Relaxed structures: AgCr4MnSe8

In AgCr4MnSe8, one Se atom in 16 (next to 3 Cr and 1 Mn) was replaced by S or Sb. All runs used one cell of 28 atoms, in which the atoms and the lattice relaxed.

S substituting for Se (next to 3 Cr and 1 Mn) in AgCr4MnSe8 (I-4m2), 1 in 16, spin-polarized, relaxed in r2SCAN:
28
Lattice="0 -5.312 -5.312 0.0083 -5.3206 5.3206 -10.6211 0.0083 -0.0083" pbc="T T T"
Se -4.092 -4.091 -4.094
Mn -2.651 -2.658 -2.654
Se -3.853 -6.783 -1.465
Se -6.769 -3.8 -1.512
Cr -9.265 -3.959 -1.353
Cr -1.339 -6.664 -1.341
Se -9.379 -6.54 -1.234
Se -1.21 -4.097 -1.215
Se -4.092 -1.218 -1.221
Ag -5.33 -5.281 -0.031
Se -1.214 -6.536 1.224
Se -9.379 -4.078 1.228
Se -6.543 -1.229 1.229
Cr -6.645 -9.284 1.294
Cr -9.269 -6.645 1.333
Cr -3.976 -1.345 1.345
Cr -1.339 -3.971 1.352
Se -9.148 -9.152 1.458
Se -6.764 -6.77 1.458
Se -3.853 -3.847 1.471
Se -1.469 -1.47 1.47
Mn -7.868 -2.748 2.748
Se -9.148 -6.77 3.84
Se -1.501 -3.852 3.852
Cr -6.645 -6.606 3.972
Cr -4.021 -3.976 3.976
S -6.489 -4.138 4.138
Ag -0.008 -5.31 5.31

S substituting for Se (next to 3 Cr and 1 Mn) in AgCr4MnSe8 (I-4m2), 1 in 16, spin-polarized, relaxed in PBEsol:
28
Lattice="0 -5.2231 -5.2231 0.0098 -5.2342 5.2342 -10.4604 0.0098 -0.0098" pbc="T T T"
Se -4.027 -4.017 -4.019
Mn -2.609 -2.614 -2.609
Se -6.669 -3.732 -1.491
Se -3.788 -6.669 -1.437
Cr -1.317 -6.556 -1.318
Cr -9.123 -3.892 -1.331
Se -9.232 -6.437 -1.221
Se -1.193 -4.024 -1.199
Se -4.027 -1.204 -1.206
Ag -5.251 -5.19 -0.033
Se -1.196 -6.435 1.212
Se -9.232 -4.003 1.214
Se -6.446 -1.215 1.215
Cr -6.546 -9.128 1.267
Cr -9.125 -6.535 1.312
Cr -1.317 -3.905 1.333
Cr -3.914 -1.325 1.325
Se -9.007 -9.002 1.435
Se -6.663 -6.657 1.434
Se -3.788 -3.786 1.446
Se -1.449 -1.445 1.445
Mn -7.744 -2.705 2.705
Se -9.007 -6.658 3.779
Se -1.485 -3.79 3.79
Cr -6.546 -6.49 3.905
Cr -3.965 -3.909 3.909
S -6.39 -4.066 4.066
Ag -0.01 -5.222 5.222

Sb substituting for Se (next to 3 Cr and 1 Mn) in AgCr4MnSe8 (I-4m2), 1 in 16, spin-polarized, relaxed in r2SCAN:
28
Lattice="0 -5.3558 -5.3558 -0.005 -5.3405 5.3405 -10.7028 -0.005 0.005" pbc="T T T"
Se -4.124 -4.132 -4.123
Cr -6.691 -3.998 -3.917
Se -9.203 -3.877 -3.867
Mn -2.673 -2.686 -2.669
Se -3.87 -6.851 -1.491
Se -9.203 -1.489 -1.479
Cr -1.36 -6.715 -1.353
Cr -9.345 -4.005 -1.35
Se -6.846 -3.938 -1.418
Cr -6.691 -1.439 -1.358
Se -9.498 -6.567 -1.219
Se -1.229 -4.13 -1.225
Se -4.124 -1.233 -1.224
Ag -5.302 -5.384 0.028
Ag -10.681 -0.033 0.033
Se -1.23 -6.58 1.225
Se -9.498 -4.137 1.211
Se -6.563 -1.2 1.2
Cr -9.357 -6.714 1.358
Cr -1.36 -4.003 1.359
Cr -3.984 -1.353 1.353
Se -6.845 -6.834 1.478
Se -3.87 -3.865 1.495
Se -1.481 -1.489 1.489
Mn -8.189 -2.505 2.505
Se -1.416 -3.864 3.864
Sb -6.686 -4.014 4.014
Cr -3.924 -4.002 4.002

Sb substituting for Se (next to 3 Cr and 1 Mn) in AgCr4MnSe8 (I-4m2), 1 in 16, spin-polarized, relaxed in PBEsol:
28
Lattice="0 -5.2609 -5.2609 0.0035 -5.2534 5.2534 -10.5186 0.0035 -0.0035" pbc="T T T"
Se -4.047 -4.046 -4.047
Cr -6.573 -3.913 -3.854
Mn -2.622 -2.647 -2.614
Se -3.805 -6.733 -1.467
Se -6.716 -3.866 -1.395
Cr -1.338 -6.607 -1.323
Cr -9.167 -3.923 -1.337
Cr -6.573 -1.407 -1.348
Se -9.324 -6.453 -1.21
Se -1.203 -4.059 -1.202
Se -4.047 -1.214 -1.215
Ag -5.203 -5.285 0.025
Ag -10.493 -0.027 0.027
Se -1.213 -6.476 1.215
Se -9.324 -4.05 1.192
Se -6.458 -1.175 1.175
Cr -9.195 -6.586 1.325
Cr -1.338 -3.938 1.346
Cr -3.918 -1.324 1.324
Se -9.041 -9.048 1.444
Se -6.724 -6.705 1.444
Se -3.805 -3.794 1.472
Se -1.454 -1.467 1.467
Mn -8.032 -2.466 2.466
Se -9.041 -6.705 3.787
Se -1.387 -3.807 3.807
Sb -6.576 -3.94 3.94
Cr -3.86 -3.938 3.938
